Relaxed surfaces of In2AlTe3 (C2/m)

Miller indices refer to the conventional cell with roughly a = 18.2 Å, b = 4.2 Å, c = 10.9 Å, beta = 104.4°. A slab's termination, or an adsorbate's site, needn't be the most stable one. Unless it was free, the lattice is the bulk crystal's, which may come from another functional.

A (20-1) slab (4 Al, 8 In and 12 Te atoms), relaxed in r2SCAN+rVV10:
24
Lattice="4.2275 0 0 2.1138 12.3434 0 0 0 28.4105" pbc="T T F"
Te 4.228 5.691 7.172
Te 2.114 1.745 8.342
Te 2.114 9.614 8.338
In 2.114 4.581 8.709
In 4.228 7.833 9.034
Al 4.228 1.217 9.956
Al 2.114 11.089 10.597
In 2.114 4.5 11.471
In 4.228 7.713 11.796
Te 4.228 2.734 12.19
Te 4.228 10.536 12.21
Te 2.114 6.623 13.334
Te 2.114 0.943 15.077
Te 4.228 4.831 16.22
Te 2.114 9.373 16.201
In 2.114 12.196 16.614
In 2.114 3.066 16.939
Al 4.228 8.82 17.813
Al 4.228 6.349 18.455
In 2.114 12.076 19.377
In 2.114 2.985 19.702
Te 2.114 5.821 20.068
Te 4.228 10.295 20.072
Te 4.228 1.875 21.239
